Relaxed structures from a DFT study of these cases:
- a Ge dangling bond (backed by two Ge and one O) with added F near the interface of GeO2 on Ge(001)
- a Ge dangling bond (backed by two Ge and one O) near the interface of GeO2 on Ge(001)

They can include metastable forms and reference structures, such as a clean host or a free molecule. Learned potentials proposed many of the starting structures, and made any amorphous part.

A periodic cell (FGe124H5O63), relaxed in r2SCAN:
193
Lattice="11.3532 0 0 0 11.3532 0 0.4811 -0.3806 28.5721" pbc="T T T"
O 5 4.822 0.116
H 4.348 9.281 0.063
O 5.788 0.553 0.576
O 3.152 2.82 0.827
O 8.571 8.225 0.791
H 11.139 5.421 1.022
Ge 7.205 1.356 1.308
Ge 2.03 7.426 1.278
Ge 9.756 9.466 1.315
Ge 1.962 1.642 1.448
Ge 4.273 4.019 1.518
Ge 10.175 4.351 1.53
Ge 3.858 9.163 1.487
Ge 7.445 7.105 1.657
Ge 2.937 5.628 2.749
Ge 0.191 8.386 2.653
Ge 3.046 11.171 2.71
Ge 8.596 11.182 2.652
Ge 0.172 2.744 2.76
Ge 5.91 2.777 2.83
Ge 5.728 8.348 2.859
Ge 8.735 5.588 3.025
Ge 10.061 1.257 4.091
Ge 1.514 9.871 4.149
Ge 4.482 1.249 4.163
Ge 1.544 4.194 4.197
Ge 7.179 9.854 4.174
Ge 7.251 4.162 4.315
Ge 4.389 6.902 4.279
Ge 10.21 7.04 4.267
Ge 3.013 2.721 5.537
Ge 8.699 2.684 5.603
Ge 2.953 8.417 5.582
Ge 8.67 8.453 5.572
Ge 0.104 11.249 5.591
Ge 5.805 5.539 5.713
Ge 0.193 5.579 5.69
Ge 5.846 11.25 5.664
Ge 1.558 1.329 6.971
Ge 10.09 4.134 7.034
Ge 7.261 7.023 7.013
Ge 4.391 9.817 7.02
Ge 10.058 9.844 7.049
Ge 7.277 1.306 7.063
Ge 4.387 4.099 7.072
Ge 1.599 7.003 7.078
Ge 2.967 -0.095 8.399
Ge 0.167 2.729 8.442
Ge 8.659 5.58 8.414
Ge 5.829 8.415 8.446
Ge 8.669 -0.102 8.501
Ge 5.839 2.71 8.469
Ge 3.001 5.564 8.489
Ge 11.489 8.409 8.452
Ge 4.381 1.297 9.849
Ge 7.25 4.18 9.845
Ge 1.578 9.835 9.836
Ge 10.112 1.323 9.892
Ge 1.561 4.142 9.892
Ge 4.439 6.988 9.893
Ge 10.063 6.978 9.863
Ge 7.226 9.829 9.898
Ge 5.762 -0.115 11.286
Ge 11.54 -0.125 11.278
Ge 2.999 2.723 11.296
Ge 8.688 2.797 11.257
Ge 5.84 5.551 11.308
Ge 11.479 5.568 11.286
Ge 3.002 8.438 11.271
Ge 8.651 8.391 11.298
Ge 7.179 1.404 12.578
Ge 1.615 1.264 12.716
Ge 4.394 4.157 12.735
Ge 1.565 7.01 12.651
Ge 7.237 6.97 12.737
Ge 10.116 9.81 12.678
Ge 10.089 4.171 12.756
Ge 4.372 9.838 12.774
Ge 8.618 -0.025 13.871
Ge 5.808 2.724 14.145
Ge 11.555 2.688 14.084
Ge 2.95 5.611 14.099
Ge 5.776 8.367 14.145
Ge 11.563 8.392 14.14
Ge 8.673 5.606 14.195
Ge 2.979 -0.103 14.274
Ge 7.3 9.882 15.292
Ge 10.053 1.247 15.366
Ge 1.637 4.094 15.507
Ge 7.213 4.166 15.557
Ge 4.265 7.033 15.62
Ge 10.149 7.012 15.618
Ge 4.495 1.268 15.678
Ge 1.543 9.796 15.715
Ge 9.135 9.003 16.59
Ge 10.89 10.788 16.741
Ge 8.88 2.854 16.754
Ge 6.024 -0.22 16.894
Ge 11.311 5.22 16.867
Ge 5.619 5.466 16.894
Ge 3.316 3.029 16.977
O 9.971 4.154 17.228
Ge 2.953 8.436 17.251
O 4.49 4.245 17.538
H 6.914 0.631 17.795
O 6.373 6.436 18.185
O 8.34 8.915 18.187
O 8.459 2.118 18.312
O 10.843 0.173 18.367
O 2.473 2.505 18.447
Ge 4.713 9.721 18.38
F 0.618 5.323 18.474
O 2.094 7.444 18.499
O 10.63 7.557 19.201
O 3.98 11.091 19.234
O 6.834 3.929 19.575
O 5.486 8.731 19.645
Ge 0.927 7.948 19.714
Ge 9.175 8.448 19.651
O 1.119 9.694 19.673
Ge 8.308 2.984 19.816
Ge 6.358 7.218 19.757
Ge 11.119 10.776 19.917
Ge 2.656 2.964 20.127
O 9.765 3.884 20.108
O 3.934 4.138 20.268
O 7.966 7.485 20.44
O 9.73 9.866 20.521
Ge 5.579 4.392 20.728
O 1.258 3.755 20.765
Ge 4.021 0.205 20.905
O 11.565 0.704 20.979
O 5.685 6.122 20.96
O 2.943 1.547 21.099
O 8.087 1.877 21.145
O 5.66 0.647 21.328
Ge 10.985 3.849 21.355
O 1.184 7.491 21.384
O 3.528 10.2 21.87
Ge 6.622 1.876 22.103
O 10.8 5.38 22.133
O 5.935 3.489 22.185
O 10.638 2.689 22.613
O 5.697 8.394 22.572
Ge 11.251 1.059 22.662
Ge 0.388 6.697 22.739
O 10.093 -0.086 23.236
Ge 4.433 9.48 23.169
O 3.428 2.836 23.632
O 10.436 7.555 23.591
O 1.302 0.968 23.702
O 7.03 1.488 23.737
O 7.699 6.396 23.699
O 1.688 6.251 23.831
Ge 6.11 7.151 23.764
O 4.657 6.123 23.939
H 3.922 3.564 24.029
O 3.223 8.616 24.086
O 5.033 10.81 24.137
Ge 3.166 6.923 24.513
Ge 6.575 0.071 24.642
Ge 2.108 2.236 24.596
Ge 9.236 6.717 24.591
O 7.931 10.317 24.622
Ge 9.533 -0.316 24.882
O 0.992 3.549 24.871
O 10.041 5.247 25.109
O 6.015 8.209 25.173
O 10.474 9.75 25.571
H 9.513 0.952 25.711
O 2.792 1.526 26.042
Ge 11.236 4.304 25.973
O 8.729 7.617 26.021
O 3.065 6.686 26.247
O 6.424 0.659 26.285
Ge 7.087 7.999 26.523
O 1.698 10.182 26.478
O 10.378 2.999 26.784
O 11.803 7.719 26.929
Ge 11.528 9.437 26.898
Ge 2.65 0.148 27.084
O 0.854 5.091 27.211
O 6.385 6.596 27.286
Ge 1.736 6.614 27.414
O 6.901 9.441 27.498
O 4.192 10.766 27.467
Ge 5.934 10.924 27.55
O 8.113 4.342 27.653
Ge 9.355 3.217 28.205
Ge 6.945 5.403 28.441
O 10.809 9.917 28.425
O 1.771 0.635 28.518
O 8.604 1.643 28.515

A periodic cell (FGe124H5O63), relaxed in HSE06:
193
Lattice="11.3532 0 0 0 11.3532 0 0.4811 -0.3806 28.5721" pbc="T T T"
H 4.327 9.31 0.08
O 5.004 4.848 0.152
O 5.808 0.546 0.572
O 8.58 8.244 0.825
O 3.155 2.832 0.864
H 11.16 5.433 1.04
Ge 7.203 1.353 1.324
Ge 2.03 7.429 1.293
Ge 9.766 9.479 1.341
Ge 1.966 1.653 1.464
Ge 4.275 4.031 1.538
Ge 10.186 4.366 1.541
Ge 3.853 9.172 1.51
Ge 7.453 7.119 1.666
Ge 0.194 8.39 2.67
Ge 3.042 11.18 2.729
Ge 8.598 11.19 2.671
Ge 0.174 2.752 2.771
Ge 5.909 2.777 2.84
Ge 2.938 5.638 2.765
Ge 5.732 8.355 2.87
Ge 8.738 5.597 3.035
Ge 10.064 1.266 4.102
Ge 4.482 1.256 4.175
Ge 1.545 4.2 4.207
Ge 1.514 9.875 4.162
Ge 7.18 9.861 4.186
Ge 7.253 4.166 4.321
Ge 4.391 6.911 4.289
Ge 10.212 7.046 4.28
Ge 3.015 2.729 5.544
Ge 8.702 2.692 5.609
Ge 2.956 8.425 5.589
Ge 8.672 8.46 5.579
Ge 0.104 11.255 5.6
Ge 5.808 5.544 5.718
Ge 0.195 5.585 5.699
Ge 5.848 11.256 5.673
Ge 1.561 1.336 6.974
Ge 10.092 4.14 7.039
Ge 7.264 7.029 7.016
Ge 4.393 9.824 7.027
Ge 7.281 1.313 7.068
Ge 4.389 4.106 7.076
Ge 1.603 7.01 7.083
Ge 10.059 9.85 7.055
Ge 2.97 -0.087 8.401
Ge 0.171 2.735 8.444
Ge 8.662 5.588 8.415
Ge 5.833 8.42 8.447
Ge 8.671 -0.095 8.504
Ge 5.842 2.717 8.47
Ge 3.005 5.57 8.491
Ge 11.491 8.415 8.454
Ge 4.384 1.304 9.85
Ge 7.254 4.187 9.844
Ge 1.581 9.841 9.834
Ge 10.116 1.329 9.892
Ge 1.564 4.148 9.892
Ge 4.443 6.995 9.891
Ge 10.065 6.986 9.864
Ge 7.229 9.834 9.899
Ge 0.189 -0.12 11.274
Ge 5.765 -0.11 11.283
Ge 3.003 2.729 11.295
Ge 8.692 2.804 11.251
Ge 5.843 5.558 11.303
Ge 11.483 5.574 11.283
Ge 3.008 8.445 11.265
Ge 8.655 8.399 11.298
Ge 7.184 1.409 12.568
Ge 1.572 7.017 12.642
Ge 1.618 1.265 12.709
Ge 4.399 4.165 12.73
Ge 10.093 4.176 12.749
Ge 7.238 6.976 12.73
Ge 10.121 9.817 12.677
Ge 4.374 9.844 12.77
Ge 8.622 -0.016 13.866
Ge 5.814 2.727 14.131
Ge 11.558 2.69 14.073
Ge 2.956 5.62 14.09
Ge 5.777 8.373 14.138
Ge 11.572 8.4 14.129
Ge 8.675 5.611 14.181
Ge 2.982 -0.099 14.266
Ge 7.301 9.889 15.282
Ge 10.053 1.258 15.361
Ge 1.641 4.097 15.488
Ge 7.216 4.169 15.541
Ge 4.268 7.042 15.614
Ge 10.153 7.019 15.593
Ge 4.499 1.275 15.659
Ge 1.547 9.8 15.707
Ge 9.145 9.011 16.57
Ge 10.895 10.796 16.728
Ge 8.882 2.867 16.751
Ge 11.307 5.225 16.831
Ge 6.028 -0.207 16.884
Ge 5.624 5.467 16.874
Ge 3.322 3.033 16.955
O 9.972 4.167 17.206
Ge 2.96 8.448 17.247
O 4.495 4.248 17.501
H 6.923 0.652 17.774
O 6.392 6.418 18.163
O 8.366 8.91 18.165
O 8.458 2.14 18.307
O 10.857 0.159 18.358
O 2.504 2.494 18.425
F 0.637 5.354 18.42
Ge 4.722 9.732 18.372
O 2.112 7.476 18.508
O 10.646 7.574 19.201
O 4.002 11.082 19.254
O 6.826 3.925 19.576
Ge 9.184 8.45 19.633
O 5.508 8.717 19.597
Ge 6.372 7.21 19.723
Ge 0.938 7.96 19.716
O 1.118 9.699 19.686
Ge 8.3 2.993 19.813
Ge 11.121 10.778 19.913
Ge 2.659 2.959 20.101
O 9.745 3.895 20.126
O 3.931 4.133 20.253
O 7.974 7.482 20.405
O 9.729 9.871 20.494
O 1.235 3.725 20.698
Ge 5.57 4.4 20.712
Ge 4.031 0.21 20.916
O 5.681 6.126 20.919
O 11.577 0.688 20.985
O 2.96 1.556 21.081
O 8.071 1.891 21.14
O 5.655 0.668 21.35
Ge 10.989 3.844 21.342
O 1.172 7.497 21.381
O 3.551 10.215 21.893
Ge 6.618 1.899 22.107
O 10.842 5.365 22.136
O 5.932 3.507 22.167
O 10.659 2.679 22.592
O 5.693 8.388 22.584
Ge 11.286 1.06 22.662
Ge 0.396 6.7 22.737
Ge 4.449 9.485 23.186
O 10.159 -0.094 23.262
O 10.435 7.531 23.592
O 1.337 1.008 23.693
O 7.013 1.522 23.742
O 3.433 2.889 23.665
O 7.696 6.394 23.7
O 1.702 6.277 23.821
Ge 6.11 7.146 23.766
O 4.658 6.13 23.952
H 3.931 3.609 24.063
O 3.249 8.62 24.108
O 5.067 10.805 24.146
Ge 3.172 6.93 24.523
Ge 6.589 0.102 24.647
Ge 2.122 2.264 24.613
Ge 9.231 6.706 24.588
O 7.95 10.365 24.611
Ge 9.555 -0.299 24.89
O 0.987 3.55 24.907
O 10.034 5.248 25.126
O 6.028 8.197 25.17
O 10.447 9.769 25.637
H 9.54 0.985 25.695
Ge 11.227 4.31 25.99
O 8.718 7.609 26.007
O 2.801 1.547 26.051
O 3.053 6.679 26.249
O 6.433 0.662 26.293
Ge 7.088 7.997 26.521
O 1.681 10.239 26.477
O 10.372 3.015 26.808
Ge 11.54 9.467 26.928
O 0.487 7.76 26.968
Ge 2.661 0.173 27.092
O 0.83 5.122 27.218
O 6.401 6.6 27.296
Ge 1.741 6.62 27.428
O 6.884 9.439 27.482
O 4.199 10.785 27.462
Ge 5.937 10.928 27.55
O 8.104 4.332 27.694
Ge 9.357 3.221 28.229
O 1.797 0.654 28.528
Ge 6.947 5.412 28.454
O 10.848 9.926 28.468
O 8.625 1.652 28.562

A periodic cell (FGe124H6O63, charge +1), relaxed in r2SCAN:
194
Lattice="11.3532 0 0 0 11.3532 0 0.4811 -0.3806 28.5721" pbc="T T T"
H 4.338 9.281 0.039
O 4.991 4.837 0.097
O 5.771 0.574 0.583
O 3.14 2.835 0.812
O 8.561 8.24 0.78
H 11.126 5.434 1.009
Ge 7.192 1.393 1.284
Ge 2.01 7.447 1.258
Ge 9.746 9.485 1.29
Ge 1.949 1.656 1.422
Ge 4.257 4.04 1.496
Ge 10.152 4.366 1.501
Ge 3.843 9.174 1.462
Ge 7.431 7.121 1.639
Ge 0.181 8.406 2.635
Ge 8.592 11.221 2.606
Ge 0.151 2.757 2.724
Ge 2.914 5.648 2.721
Ge 3.038 11.183 2.684
Ge 5.894 2.801 2.812
Ge 5.716 8.37 2.834
Ge 8.724 5.605 3.005
Ge 4.472 1.263 4.137
Ge 10.056 1.269 4.069
Ge 1.507 9.887 4.132
Ge 7.168 9.907 4.115
Ge 1.512 4.208 4.157
Ge 4.37 6.92 4.245
Ge 10.204 7.054 4.241
Ge 7.24 4.18 4.295
Ge 2.971 2.725 5.482
Ge 8.675 8.524 5.488
Ge 8.691 2.699 5.576
Ge 2.943 8.428 5.563
Ge 0.098 11.262 5.576
Ge 5.845 11.269 5.645
Ge 0.178 5.584 5.675
Ge 5.786 5.561 5.677
Ge 7.231 7.135 6.889
Ge 1.538 1.349 6.96
Ge 7.292 1.318 7.049
Ge 4.329 4.113 6.997
Ge 10.065 4.141 7.024
Ge 4.38 9.839 6.996
Ge 10.054 9.853 7.031
Ge 1.589 7.005 7.057
Ge 8.641 5.729 8.263
Ge 2.957 -0.086 8.382
Ge 5.752 2.688 8.383
Ge 5.821 8.439 8.419
Ge 11.482 8.399 8.441
Ge 8.671 -0.106 8.505
Ge 0.158 2.742 8.458
Ge 2.988 5.561 8.469
Ge 6.939 4.495 9.497
Ge 1.636 9.774 9.816
Ge 10.258 1.168 9.899
Ge 4.374 1.285 9.854
Ge 1.582 4.128 9.899
Ge 4.448 6.98 9.864
Ge 10.053 6.965 9.859
Ge 7.24 9.811 9.892
F 8.452 3.577 10.23
Ge 5.769 -0.148 11.272
Ge 3.013 2.701 11.316
Ge 11.489 5.538 11.281
Ge 3.036 8.403 11.275
Ge 8.673 8.387 11.302
Ge 0.3 11.119 11.318
Ge 5.82 5.573 11.352
Ge 9.063 2.418 11.614
Ge 7.157 1.344 12.624
Ge 1.586 6.982 12.65
Ge 7.283 6.957 12.746
Ge 10.151 9.771 12.707
Ge 1.667 1.223 12.757
Ge 4.416 4.121 12.76
Ge 4.403 9.802 12.79
Ge 10.23 4.146 12.882
Ge 8.644 -0.078 13.919
Ge 2.976 5.587 14.108
Ge 0.313 2.643 14.194
Ge 5.86 2.723 14.19
Ge 8.706 5.576 14.202
Ge 5.809 8.336 14.171
Ge 0.249 8.355 14.161
Ge 3.03 -0.146 14.311
Ge 10.083 1.212 15.401
Ge 7.337 9.819 15.351
Ge 1.695 4.112 15.57
Ge 7.286 4.154 15.605
Ge 10.211 6.933 15.608
Ge 4.289 6.997 15.644
Ge 4.553 1.241 15.694
Ge 1.578 9.752 15.757
Ge 9.191 8.912 16.612
Ge 8.965 2.846 16.81
Ge 10.906 10.735 16.757
Ge 11.384 5.236 16.946
Ge 5.669 5.451 16.921
Ge 6.062 11.102 16.932
Ge 3.391 3.021 16.974
O 10.146 4.037 17.324
Ge 2.974 8.384 17.314
O 4.556 4.227 17.581
H 6.962 0.59 17.833
O 6.405 6.461 18.187
O 8.423 8.814 18.216
H 0.589 5.601 18.299
O 10.799 0.143 18.367
O 8.462 2.14 18.354
O 2.555 2.447 18.42
Ge 4.726 9.714 18.418
O 2.111 7.414 18.597
O 3.975 11.087 19.248
O 10.701 7.485 19.35
O 6.756 3.914 19.57
Ge 9.221 8.381 19.711
O 5.536 8.746 19.669
O 1.124 9.735 19.672
Ge 8.257 3.021 19.845
Ge 6.378 7.216 19.775
Ge 0.98 7.998 19.822
Ge 11.091 10.782 19.93
Ge 2.62 2.952 20.095
O 9.649 4.008 20.173
O 3.854 4.161 20.316
O 1.127 3.758 20.459
O 7.981 7.444 20.483
O 9.742 9.829 20.552
Ge 5.518 4.402 20.733
Ge 3.984 0.224 20.917
O 5.641 6.132 20.945
O 11.508 0.731 20.972
O 2.865 1.544 21.089
O 8.056 1.912 21.175
O 5.613 0.705 21.327
Ge 10.969 3.901 21.313
O 1.268 7.598 21.496
O 3.513 10.208 21.877
Ge 6.583 1.912 22.125
O 10.899 5.443 22.079
O 5.898 3.526 22.198
O 10.698 2.756 22.594
O 5.692 8.407 22.577
Ge 11.23 1.097 22.659
Ge 0.432 6.74 22.792
O 10.034 0.001 23.239
Ge 4.426 9.492 23.175
O 3.403 2.832 23.593
O 10.45 7.576 23.61
O 1.276 0.97 23.701
O 7.711 6.429 23.711
O 6.993 1.523 23.756
Ge 6.121 7.18 23.781
O 1.704 6.254 23.896
H 3.928 3.536 23.993
O 4.678 6.143 23.971
O 3.226 8.628 24.103
O 5.019 10.833 24.131
Ge 2.104 2.232 24.587
Ge 9.245 6.742 24.607
Ge 3.191 6.94 24.55
O 7.917 10.35 24.636
Ge 6.554 0.095 24.651
Ge 9.515 -0.274 24.894
O 1.002 3.552 24.877
O 10.056 5.264 25.089
O 6.03 8.253 25.178
O 10.479 9.785 25.538
H 9.498 0.975 25.749
O 2.81 1.519 26.018
Ge 11.243 4.319 25.963
O 8.739 7.637 26.041
O 6.397 0.682 26.293
O 3.087 6.718 26.286
Ge 7.095 8.032 26.531
O 1.702 10.177 26.47
O 10.372 3.018 26.769
O 11.789 7.727 26.898
Ge 11.52 9.448 26.869
Ge 2.647 0.15 27.069
O 0.856 5.106 27.206
O 6.372 6.632 27.282
Ge 1.724 6.634 27.407
O 6.908 9.468 27.515
O 4.182 10.769 27.482
O 8.104 4.38 27.62
Ge 5.922 10.941 27.555
Ge 9.334 3.244 28.174
Ge 6.931 5.424 28.419
O 10.8 9.925 28.399
O 1.759 0.651 28.494
O 8.569 1.678 28.479

A periodic cell (FGe124H6O63, charge +1), relaxed in r2SCAN:
194
Lattice="11.3532 0 0 0 11.3532 0 0.4811 -0.3806 28.5721" pbc="T T T"
H 4.362 9.249 0.026
O 5.041 4.785 0.076
O 5.807 0.541 0.584
O 3.185 2.798 0.806
O 8.6 8.2 0.769
H 11.173 5.4 1.009
Ge 7.237 1.343 1.287
Ge 2.044 7.411 1.252
Ge 9.784 9.447 1.284
Ge 1.989 1.622 1.414
Ge 4.309 4 1.482
Ge 10.205 4.326 1.496
Ge 3.879 9.135 1.453
Ge 7.476 7.068 1.618
Ge 0.216 8.372 2.631
Ge 8.628 11.161 2.619
Ge 0.204 2.722 2.726
Ge 2.972 5.613 2.707
Ge 3.074 11.148 2.672
Ge 5.941 2.762 2.804
Ge 5.754 8.308 2.808
Ge 8.769 5.562 2.994
Ge 4.514 1.225 4.121
Ge 10.099 1.233 4.056
Ge 1.59 4.169 4.149
Ge 7.208 9.806 4.112
Ge 1.544 9.855 4.124
Ge 4.412 6.887 4.249
Ge 10.241 7.015 4.234
Ge 7.284 4.143 4.288
Ge 3.048 2.697 5.502
Ge 8.701 8.431 5.534
Ge 8.735 2.659 5.562
Ge 0.254 5.563 5.635
Ge 2.979 8.401 5.562
Ge 0.136 11.232 5.567
Ge 5.868 11.184 5.59
Ge 5.834 5.523 5.676
Ge 1.597 1.313 6.942
Ge 7.321 1.212 6.965
Ge 4.421 4.086 7.033
Ge 10.165 4.109 6.967
Ge 7.274 7.015 6.976
Ge 4.417 9.803 7.002
Ge 10.092 9.812 7.015
Ge 1.631 6.98 7.059
Ge 5.852 2.591 8.338
Ge 8.761 5.614 8.325
Ge 2.998 -0.097 8.39
Ge 0.213 2.71 8.418
Ge 0.163 8.392 8.436
Ge 5.869 8.418 8.435
Ge 3.022 5.529 8.477
Ge 8.706 11.214 8.467
Ge 7.626 3.813 9.467
Ge 1.593 9.834 9.825
Ge 10.206 1.239 9.854
Ge 4.406 1.301 9.857
Ge 1.569 4.138 9.891
Ge 4.394 7.047 9.854
Ge 10.086 6.985 9.876
Ge 7.245 9.839 9.894
F 6.498 4.575 10.796
Ge 8.822 2.681 11.243
Ge 5.775 -0.115 11.289
Ge 3.01 2.743 11.306
Ge 11.499 5.575 11.289
Ge 8.656 8.412 11.304
Ge 2.99 8.469 11.29
Ge 0.231 11.199 11.301
Ge 5.481 5.903 11.692
Ge 7.171 1.433 12.561
Ge 1.619 1.285 12.735
Ge 10.088 4.191 12.743
Ge 1.549 7.037 12.672
Ge 10.103 9.839 12.706
Ge 7.242 7.093 12.848
Ge 4.366 9.871 12.796
Ge 4.247 4.181 12.893
Ge 8.596 0.016 13.899
Ge 11.547 2.719 14.099
Ge 5.816 2.765 14.153
Ge 2.83 5.65 14.223
Ge 8.653 5.608 14.203
Ge 11.547 8.418 14.155
Ge 5.756 8.467 14.247
Ge 2.97 -0.083 14.3
Ge 10.049 1.277 15.386
Ge 7.301 9.957 15.382
Ge 1.531 4.128 15.601
Ge 7.211 4.18 15.593
Ge 10.158 6.993 15.601
Ge 4.497 1.3 15.675
Ge 4.241 7.063 15.67
Ge 1.536 9.804 15.747
Ge 9.142 8.983 16.605
Ge 10.873 10.797 16.746
Ge 8.891 2.884 16.803
Ge 5.609 5.491 16.918
Ge 5.996 -0.158 16.966
Ge 3.303 3.058 16.958
Ge 11.267 5.286 16.985
O 9.929 4.193 17.341
Ge 2.925 8.44 17.318
O 4.45 4.291 17.545
H 6.837 0.708 17.897
O 6.369 6.463 18.2
O 8.376 8.865 18.209
O 8.441 2.141 18.348
H 0.481 5.626 18.341
O 10.798 0.198 18.361
O 2.521 2.464 18.428
Ge 4.682 9.751 18.426
O 2.052 7.448 18.574
O 3.936 -0.242 19.277
O 10.654 7.534 19.351
O 6.758 3.925 19.574
Ge 9.177 8.437 19.703
O 5.487 8.76 19.665
O 1.095 9.766 19.683
Ge 8.255 3.022 19.843
Ge 6.344 7.239 19.777
Ge 0.938 8.029 19.815
Ge 11.068 10.825 19.923
Ge 2.616 2.966 20.102
O 9.665 3.982 20.172
O 3.87 4.157 20.307
O 1.141 3.791 20.497
O 7.945 7.493 20.479
O 9.704 9.89 20.534
Ge 5.525 4.414 20.742
Ge 3.968 0.242 20.945
O 11.493 0.77 20.969
O 5.636 6.144 20.958
O 2.849 1.564 21.107
O 8.05 1.914 21.175
O 5.6 0.721 21.342
Ge 10.969 3.902 21.331
O 1.248 7.605 21.479
O 3.507 10.224 21.906
Ge 6.583 1.921 22.134
O 10.877 5.452 22.08
O 5.91 3.541 22.208
O 10.705 2.766 22.623
O 5.7 8.415 22.579
Ge 11.24 1.107 22.667
Ge 0.432 6.741 22.782
O 10.057 -0.006 23.243
Ge 4.433 9.493 23.187
O 3.441 2.815 23.598
O 10.461 7.575 23.618
O 1.294 0.971 23.698
O 7.723 6.421 23.7
O 6.998 1.523 23.762
Ge 6.132 7.173 23.769
O 1.717 6.248 23.867
H 3.961 3.524 23.997
O 4.69 6.135 23.95
O 3.237 8.618 24.112
O 5.032 10.825 24.152
Ge 3.201 6.924 24.535
Ge 2.132 2.225 24.585
Ge 9.258 6.724 24.601
O 7.932 10.341 24.623
Ge 6.572 0.089 24.653
Ge 9.531 -0.288 24.894
O 1.046 3.558 24.875
O 10.07 5.243 25.081
O 6.042 8.23 25.179
O 10.492 9.771 25.543
H 9.509 0.959 25.751
O 2.837 1.506 26.015
Ge 11.262 4.302 25.954
O 8.756 7.616 26.037
O 6.431 0.662 26.302
O 3.101 6.678 26.268
Ge 7.111 8.001 26.527
O 1.725 10.168 26.455
O 10.411 2.983 26.754
O 0.467 7.715 26.889
Ge 11.546 9.434 26.863
Ge 2.675 0.134 27.061
O 0.857 5.093 27.208
O 6.405 6.588 27.271
Ge 1.744 6.611 27.399
O 6.926 9.435 27.514
O 4.208 10.752 27.482
O 8.149 4.325 27.606
Ge 5.949 10.914 27.556
Ge 9.383 3.197 28.169
Ge 6.977 5.376 28.399
O 10.835 9.901 28.4
O 1.786 0.633 28.486
O 8.628 1.627 28.489
